Relaxed crystal structures

Ag2CdSnTe4 (I-4), relaxed in r2SCAN+rVV10:
{"group": "I-4", "cell": {"a": 6.465, "c": 12.753}, "sites": [["Ag", "2a", 0, 0, 0], ["Sn", "2b", 0, 0, 0.5], ["Ag", "2c", 0, 0.5, 0.25], ["Cd", "2d", 0, 0.5, 0.75], ["Te", "8g", 0.2465, 0.2542, 0.1247]]}
